Relaxed structures from a DFT study of interstitial B at the perfect 60° dislocation in Si (Fd-3m)

They can include metastable forms and reference structures, such as a clean host or a free molecule. Learned potentials proposed many of the starting structures, and made any amorphous part.

The defect in the dipole's cell (BSi576, net moment 1 μB), relaxed in r2SCAN:
577
Lattice="18.2425 -18.9558 -1.0481 21.6862 18.9558 0.6063 0 0 15.3992" pbc="T T T"
Si 17.634 -2.764 -0.055
Si 24.042 -0.306 -0.085
Si 19.816 -16.199 0.009
Si 22.103 -15.402 0.022
Si 15.483 -3.604 0.01
Si 22.164 -3.511 -0.016
Si 24.393 -2.683 0.024
Si 15.469 -15.432 0.064
Si 15.63 -13.079 0.132
Si 22.27 -13.033 0.072
Si 24.546 -12.272 0.114
Si 17.839 -12.244 0.088
Si 17.895 -9.882 0.107
Si 24.595 -9.877 0.113
Si 20.11 -9.07 0.084
Si 13.493 -6.849 0.145
Si 20.071 -6.7 0.056
Si 26.847 -6.654 0.132
Si 15.638 -5.96 0.089
Si 22.288 -5.891 0.058
Si 29.114 -3.324 0.127
Si 11.303 -3.18 0.144
Si 13.52 -9.173 0.175
Si 26.852 -9.08 0.173
Si 29.103 -5.774 0.187
Si 11.316 -9.92 0.337
Si 10.897 -0.932 0.332
Si 31.534 -2.656 0.363
Si 9.13 -6.142 0.48
Si 38.79 -0.423 0.512
Si 32.155 -0.338 0.469
Si 34.454 0.399 0.535
Si 6.915 -6.781 0.599
Si 9.148 -3.856 0.587
B 28.099 0.994 0.568
Si 34.931 2.734 0.724
Si 4.992 -2.746 0.754
Si 30.7 3.718 0.879
Si 32.973 6.717 0.878
Si 5.435 -0.411 0.969
Si 7.711 0.308 1.039
Si 1.141 0.414 0.972
Si 30.752 6.033 0.992
Si 8.399 2.617 1.134
Si 28.596 9.869 1.132
Si 28.515 2.957 1.23
Si 10.842 3.285 1.343
Si 10.841 5.739 1.298
Si 26.426 6.837 1.312
Si 13.089 9.053 1.317
Si 26.393 9.152 1.293
Si 24.302 13.072 1.342
Si 24.448 3.606 1.415
Si 17.676 5.912 1.427
Si 24.287 5.954 1.362
Si 13.094 6.628 1.36
Si 19.885 6.713 1.42
Si 19.835 9.076 1.394
Si 15.344 9.857 1.373
Si 22.045 9.885 1.363
Si 22.095 12.243 1.389
Si 15.393 12.252 1.375
Si 17.665 13.02 1.412
Si 24.458 15.423 1.415
Si 15.625 2.722 1.493
Si 22.306 2.761 1.529
Si 17.831 3.546 1.508
Si 17.833 15.388 1.463
Si 20.117 16.19 1.474
Si 13.983 -0.461 1.676
Si 20.561 -0.406 1.72
Si 16.122 0.385 1.663
Si 22.738 0.423 1.743
Si 18.75 -15.396 1.944
Si 18.771 -3.563 1.884
Si 14.381 -2.812 1.929
Si 20.958 -2.752 1.876
Si 27.35 -0.431 1.915
Si 16.511 -16.234 1.967
Si 18.925 -13.036 2.001
Si 21.165 -12.235 1.997
Si 21.222 -9.866 2.008
Si 16.797 -9.093 2.036
Si 23.462 -9.076 2.027
Si 16.745 -6.741 2.013
Si 23.433 -6.694 1.994
Si 18.93 -5.923 1.971
Si 25.674 -5.887 2.043
Si 12.368 -3.912 2.047
Si 25.59 -3.499 1.975
Si 14.575 -12.255 2.065
Si 14.612 -9.921 2.094
Si 27.976 -9.928 2.116
Si 30.235 -6.631 2.144
Si 12.434 -6.195 2.122
Si 27.885 -2.712 2.054
Si 10.229 -9.174 2.299
Si 32.523 -5.89 2.251
Si 32.65 -3.505 2.293
Si 10.229 -6.872 2.363
Si 34.992 -2.764 2.351
Si 35.493 -0.431 2.441
Si 31.363 0.684 2.424
Si 5.866 -5.961 2.547
Si 8.128 -2.951 2.547
Si 37.763 0.384 2.452
Si 29.063 0.928 2.487
Si 5.94 -3.635 2.647
Si 33.967 3.633 2.669
Si 10.849 -0.901 2.778
Si 31.767 2.961 2.766
Si 34.056 5.956 2.773
Si 2.186 -0.395 2.898
Si 4.476 0.406 2.937
Si 8.571 -0.67 2.96
Si 4.949 2.743 2.995
Si 29.698 6.808 2.959
Si 29.692 9.115 3.023
Si 7.297 3.462 3.061
Si 7.418 5.854 3.096
Si 27.533 6.026 3.198
Si 9.708 6.593 3.2
Si 11.965 9.893 3.224
Si 25.306 9.943 3.214
Si 12.15 2.619 3.323
Si 25.542 2.773 3.344
Si 27.63 3.686 3.29
Si 14.286 5.872 3.305
Si 16.519 6.689 3.34
Si 23.185 6.736 3.292
Si 16.482 9.069 3.308
Si 23.133 9.09 3.28
Si 18.719 9.861 3.32
Si 18.773 12.229 3.334
Si 25.344 12.268 3.254
Si 21.013 13.034 3.326
Si 14.397 3.489 3.382
Si 21.171 3.565 3.435
Si 21.003 5.923 3.351
Si 21.189 15.394 3.388
Si 23.433 16.224 3.369
Si 12.694 0.301 3.504
Si 18.992 2.749 3.454
Si 17.234 -0.423 3.629
Si 19.398 0.403 3.619
Si 26.032 0.451 3.648
Si 23.875 -0.403 3.707
Si 22.118 -3.56 3.822
Si 17.644 -2.767 3.798
Si 19.814 -16.194 3.859
Si 15.464 -15.429 3.904
Si 22.099 -15.394 3.871
Si 22.268 -13.028 3.921
Si 17.837 -12.25 3.936
Si 20.1 -9.086 3.932
Si 20.053 -6.721 3.901
Si 15.644 -5.958 3.943
Si 22.266 -5.926 3.904
Si 15.496 -3.603 3.853
Si 11.225 -3.003 3.856
Si 24.333 -2.745 3.853
Si 15.626 -13.075 3.972
Si 24.543 -12.269 3.961
Si 17.888 -9.89 3.955
Si 24.594 -9.876 3.961
Si 26.852 -9.086 4.025
Si 13.514 -6.873 4.049
Si 26.851 -6.664 3.989
Si 29.134 -3.37 4.032
Si 13.54 -9.184 4.053
Si 29.113 -5.804 4.063
Si 11.333 -9.907 4.193
Si 31.547 -2.661 4.219
Si 9.137 -6.103 4.315
Si 32.194 -0.345 4.322
Si 6.923 -6.763 4.437
Si 9.139 -3.803 4.409
Si 38.798 -0.426 4.368
Si 34.484 0.398 4.38
Si 5.017 -2.746 4.621
Si 34.923 2.738 4.566
Si 33.004 6.74 4.734
Si 1.128 0.421 4.817
Si 30.787 3.78 4.763
Si 5.533 -0.422 4.86
Si 30.788 6.079 4.851
Si 7.879 0.287 4.978
Si 8.431 2.623 4.995
Si 28.598 9.882 4.971
Si 26.422 6.841 5.097
Si 26.393 9.156 5.106
Si 28.697 2.954 5.249
Si 10.858 3.292 5.202
Si 10.847 5.742 5.153
Si 24.292 5.933 5.203
Si 13.098 6.629 5.212
Si 13.09 9.052 5.17
Si 19.834 9.076 5.246
Si 15.345 9.854 5.227
Si 22.045 9.885 5.213
Si 15.396 12.246 5.231
Si 22.096 12.246 5.241
Si 24.307 13.071 5.203
Si 15.611 2.721 5.34
Si 24.442 3.573 5.269
Si 17.671 5.908 5.279
Si 19.882 6.711 5.273
Si 17.667 13.015 5.264
Si 17.837 15.381 5.317
Si 24.472 15.424 5.28
Si 20.116 16.19 5.322
Si 22.293 2.751 5.37
Si 17.825 3.54 5.358
Si 13.85 -0.505 5.498
Si 16.016 0.374 5.497
Si 20.536 -0.419 5.567
Si 27.234 -0.337 5.63
Si 22.69 0.408 5.572
Si 18.766 -3.574 5.738
Si 20.949 -2.764 5.725
Si 16.503 -16.23 5.817
Si 18.746 -15.4 5.797
Si 23.418 -6.709 5.844
Si 18.932 -5.932 5.822
Si 12.297 -3.739 5.811
Si 25.544 -3.517 5.811
Si 14.384 -2.814 5.766
Si 18.921 -13.04 5.854
Si 14.587 -12.276 5.922
Si 21.162 -12.241 5.85
Si 21.215 -9.874 5.859
Si 16.799 -9.097 5.888
Si 23.455 -9.089 5.878
Si 16.748 -6.743 5.865
Si 12.389 -6.065 5.938
Si 25.654 -5.899 5.887
Si 27.791 -2.651 5.86
Si 14.626 -9.95 5.955
Si 27.976 -9.927 5.969
Si 30.243 -6.644 6.008
Si 10.237 -9.146 6.141
Si 32.528 -5.889 6.106
Si 10.223 -6.844 6.203
Si 32.659 -3.5 6.15
Si 35 -2.763 6.204
Si 35.506 -0.431 6.296
Si 37.774 0.385 6.309
Si 31.373 0.651 6.256
Si 5.885 -5.959 6.4
Si 8.192 -2.952 6.419
Si 29.083 0.868 6.359
Si 5.987 -3.628 6.509
Si 33.99 3.624 6.534
Si 31.801 2.938 6.631
Si 34.066 5.95 6.627
Si 2.16 -0.388 6.732
Si 4.434 0.418 6.748
Si 4.946 2.749 6.837
Si 29.7 6.848 6.802
Si 8.774 -0.727 6.917
Si 7.296 3.477 6.902
Si 7.415 5.863 6.941
Si 29.698 9.148 6.867
Si 27.496 6.165 7.027
Si 27.571 3.88 7.074
Si 9.707 6.597 7.051
Si 23.194 6.732 7.132
Si 23.14 9.088 7.124
Si 11.969 9.885 7.083
Si 25.325 9.912 7.063
Si 25.364 12.25 7.103
Si 12.154 2.588 7.183
Si 25.555 2.788 7.197
Si 14.395 3.478 7.237
Si 14.283 5.863 7.159
Si 21.01 5.918 7.199
Si 16.515 6.684 7.192
Si 16.479 9.064 7.16
Si 18.715 9.86 7.171
Si 18.77 12.228 7.187
Si 21.006 13.037 7.173
Si 21.179 15.395 7.237
Si 23.417 16.231 7.212
Si 18.991 2.746 7.303
Si 21.173 3.558 7.284
Si 12.764 0.276 7.431
Si 17.215 -0.423 7.451
Si 23.816 -0.406 7.525
Si 19.385 0.398 7.458
Si 25.954 0.434 7.454
Si 17.632 -2.764 7.644
Si 19.816 -16.198 7.713
Si 22.103 -15.402 7.725
Si 15.482 -3.599 7.71
Si 22.109 -3.563 7.674
Si 24.316 -2.742 7.697
Si 15.471 -15.432 7.768
Si 15.629 -13.081 7.834
Si 22.269 -13.034 7.774
Si 17.836 -12.251 7.789
Si 24.545 -12.273 7.815
Si 17.887 -9.891 7.807
Si 24.593 -9.879 7.813
Si 20.099 -9.087 7.784
Si 13.501 -6.834 7.845
Si 20.05 -6.724 7.755
Si 26.845 -6.655 7.833
Si 15.643 -5.952 7.788
Si 22.262 -5.928 7.755
Si 29.097 -3.313 7.843
Si 11.306 -3.179 7.844
Si 13.538 -9.152 7.873
Si 26.85 -9.081 7.874
Si 29.099 -5.768 7.893
Si 11.338 -9.881 8.037
Si 10.9 -0.931 8.033
Si 31.537 -2.639 8.06
Si 9.131 -6.142 8.179
Si 38.798 -0.424 8.237
Si 32.217 -0.328 8.179
Si 34.494 0.396 8.234
Si 6.915 -6.782 8.297
Si 9.15 -3.857 8.286
Si 34.937 2.733 8.429
Si 4.993 -2.747 8.452
Si 30.783 3.842 8.586
Si 33.018 6.769 8.575
Si 5.434 -0.411 8.668
Si 7.711 0.307 8.738
Si 1.146 0.415 8.685
Si 30.802 6.128 8.688
Si 29.035 0.913 8.816
Si 8.399 2.617 8.834
Si 28.595 9.869 8.83
Si 28.624 3.162 8.989
Si 10.843 3.283 9.044
Si 10.841 5.736 9
Si 26.429 6.826 8.998
Si 13.091 9.046 9.024
Si 26.394 9.143 8.984
Si 22.042 9.894 9.049
Si 24.303 13.073 9.036
Si 24.446 3.593 9.108
Si 17.676 5.911 9.127
Si 24.286 5.947 9.056
Si 13.095 6.623 9.063
Si 19.884 6.713 9.118
Si 19.835 9.077 9.092
Si 15.345 9.853 9.079
Si 15.396 12.247 9.086
Si 22.094 12.25 9.082
Si 17.667 13.018 9.119
Si 24.459 15.424 9.113
Si 15.625 2.72 9.195
Si 22.301 2.751 9.222
Si 17.83 3.545 9.208
Si 17.836 15.385 9.177
Si 20.119 16.19 9.181
Si 13.988 -0.459 9.385
Si 20.533 -0.414 9.427
Si 27.172 -0.301 9.389
Si 16.129 0.386 9.377
Si 22.701 0.409 9.435
Si 18.747 -15.399 9.649
Si 18.762 -3.569 9.586
Si 14.386 -2.81 9.632
Si 20.945 -2.761 9.577
Si 16.507 -16.237 9.674
Si 18.921 -13.039 9.704
Si 21.162 -12.238 9.699
Si 21.217 -9.871 9.71
Si 16.793 -9.099 9.738
Si 23.456 -9.082 9.728
Si 16.74 -6.745 9.714
Si 23.421 -6.702 9.692
Si 18.925 -5.929 9.672
Si 25.656 -5.886 9.733
Si 12.372 -3.907 9.749
Si 25.545 -3.499 9.655
Si 27.784 -2.61 9.697
Si 14.568 -12.263 9.767
Si 14.608 -9.926 9.795
Si 27.974 -9.926 9.817
Si 30.23 -6.627 9.843
Si 12.439 -6.189 9.823
Si 10.236 -9.162 10
Si 32.518 -5.882 9.954
Si 32.632 -3.493 9.997
Si 31.136 0.706 9.988
Si 10.233 -6.862 10.065
Si 34.979 -2.76 10.057
Si 5.869 -5.961 10.247
Si 8.13 -2.951 10.246
Si 35.465 -0.425 10.169
Si 37.745 0.383 10.171
Si 5.943 -3.635 10.346
Si 33.939 3.612 10.369
Si 10.851 -0.899 10.478
Si 31.734 2.933 10.456
Si 34.047 5.942 10.471
Si 2.191 -0.396 10.606
Si 4.479 0.405 10.64
Si 8.572 -0.67 10.659
Si 4.95 2.743 10.696
Si 29.709 6.831 10.661
Si 29.696 9.133 10.727
Si 7.298 3.463 10.762
Si 7.418 5.854 10.796
Si 27.536 6.067 10.905
Si 9.708 6.594 10.901
Si 11.963 9.895 10.925
Si 25.306 9.948 10.903
Si 25.346 12.272 10.947
Si 12.151 2.62 11.024
Si 25.537 2.813 11.043
Si 27.621 3.746 11.01
Si 14.288 5.869 11.007
Si 21.004 5.924 11.047
Si 16.521 6.687 11.042
Si 23.173 6.769 10.965
Si 16.485 9.066 11.01
Si 23.127 9.113 10.964
Si 18.721 9.86 11.02
Si 18.776 12.227 11.037
Si 21.015 13.032 11.025
Si 14.399 3.488 11.085
Si 21.171 3.564 11.129
Si 21.192 15.392 11.092
Si 23.436 16.222 11.07
Si 12.694 0.302 11.207
Si 18.994 2.748 11.154
Si 17.254 -0.419 11.347
Si 19.427 0.407 11.347
Si 26.051 0.492 11.276
Si 23.906 -0.387 11.379
Si 22.118 -3.552 11.524
Si 17.651 -2.765 11.506
Si 19.815 -16.196 11.561
Si 15.448 -15.433 11.604
Si 22.099 -15.395 11.572
Si 22.268 -13.029 11.622
Si 17.831 -12.252 11.638
Si 20.099 -9.084 11.633
Si 20.053 -6.718 11.602
Si 15.646 -5.956 11.645
Si 22.267 -5.92 11.604
Si 15.502 -3.6 11.558
Si 11.226 -3 11.558
Si 24.331 -2.734 11.551
Si 15.618 -13.079 11.674
Si 24.542 -12.268 11.661
Si 17.885 -9.891 11.657
Si 24.591 -9.875 11.661
Si 26.848 -9.078 11.722
Si 26.839 -6.653 11.681
Si 29.089 -5.769 11.737
Si 29.075 -3.319 11.684
Si 13.54 -9.185 11.753
Si 13.516 -6.873 11.75
Si 11.333 -9.909 11.893
Si 31.488 -2.639 11.903
Si 9.141 -6.097 12.018
Si 31.975 -0.289 11.969
Si 6.927 -6.755 12.141
Si 9.141 -3.798 12.111
Si 38.791 -0.427 12.076
Si 34.345 0.413 12.058
Si 5.019 -2.747 12.32
Si 34.901 2.732 12.264
Si 33.002 6.737 12.432
Si 1.124 0.42 12.521
Si 30.771 3.772 12.459
Si 30.786 6.073 12.548
Si 5.539 -0.423 12.56
Si 7.883 0.287 12.677
Si 8.433 2.624 12.695
Si 28.603 9.892 12.677
Si 26.417 6.882 12.794
Si 26.392 9.188 12.806
Si 10.858 3.294 12.902
Si 24.404 3.683 12.906
Si 10.847 5.743 12.853
Si 24.272 6.014 12.879
Si 13.099 6.63 12.911
Si 13.09 9.054 12.867
Si 19.836 9.075 12.945
Si 15.345 9.857 12.925
Si 22.046 9.887 12.911
Si 15.394 12.249 12.928
Si 22.098 12.245 12.941
Si 24.309 13.069 12.901
Si 15.616 2.721 13.042
Si 28.662 2.995 12.962
Si 17.674 5.906 12.979
Si 19.884 6.71 12.971
Si 17.666 13.017 12.964
Si 17.832 15.383 13.017
Si 24.476 15.422 12.979
Si 20.114 16.187 13.024
Si 22.302 2.766 13.065
Si 17.829 3.539 13.06
Si 13.852 -0.505 13.201
Si 27.197 -0.333 13.209
Si 16.02 0.374 13.202
Si 20.631 -0.388 13.293
Si 22.821 0.442 13.314
Si 18.787 -3.559 13.445
Si 20.976 -2.743 13.436
Si 16.495 -16.232 13.512
Si 18.741 -15.401 13.495
Si 21.161 -12.24 13.55
Si 23.421 -6.702 13.544
Si 18.942 -5.92 13.525
Si 12.299 -3.738 13.512
Si 25.547 -3.507 13.513
Si 14.386 -2.813 13.468
Si 18.919 -13.04 13.553
Si 14.578 -12.278 13.624
Si 21.216 -9.87 13.56
Si 16.799 -9.093 13.59
Si 23.455 -9.084 13.579
Si 16.755 -6.737 13.567
Si 12.392 -6.063 13.639
Si 25.654 -5.89 13.588
Si 27.777 -2.631 13.552
Si 14.625 -9.952 13.656
Si 27.975 -9.921 13.665
Si 30.233 -6.625 13.686
Si 10.244 -9.141 13.841
Si 32.519 -5.875 13.794
Si 32.637 -3.483 13.829
Si 10.227 -6.839 13.905
Si 34.981 -2.756 13.894
Si 35.429 -0.414 13.967
Si 37.729 0.387 13.996
Si 31.235 0.672 13.995
Si 5.885 -5.957 14.103
Si 8.191 -2.951 14.12
Si 28.921 0.901 14.096
Si 5.986 -3.627 14.211
Si 33.973 3.617 14.231
Si 31.783 2.925 14.326
Si 34.054 5.941 14.329
Si 2.167 -0.392 14.429
Si 4.438 0.417 14.446
Si 4.948 2.748 14.536
Si 29.717 6.856 14.505
Si 8.773 -0.727 14.618
Si 7.297 3.478 14.602
Si 7.417 5.864 14.64
Si 29.709 9.155 14.572
Si 27.504 6.237 14.731
Si 9.707 6.601 14.748
Si 25.492 2.951 14.809
Si 27.538 3.97 14.75
Si 23.189 6.748 14.839
Si 23.138 9.098 14.829
Si 11.965 9.898 14.772
Si 25.323 9.921 14.769
Si 25.363 12.255 14.807
Si 12.154 2.589 14.882
Si 14.395 3.48 14.936
Si 14.283 5.864 14.857
Si 21.01 5.922 14.899
Si 16.517 6.685 14.891
Si 16.481 9.064 14.857
Si 18.717 9.858 14.87
Si 18.771 12.226 14.885
Si 21.009 13.03 14.875
Si 21.182 15.39 14.936
Si 23.419 16.227 14.911
Si 18.999 2.749 15.005
Si 21.18 3.562 14.984
Si 17.233 -0.422 15.147
Si 12.759 0.276 15.128
Si 26.174 0.713 15.07
Si 19.41 0.402 15.155
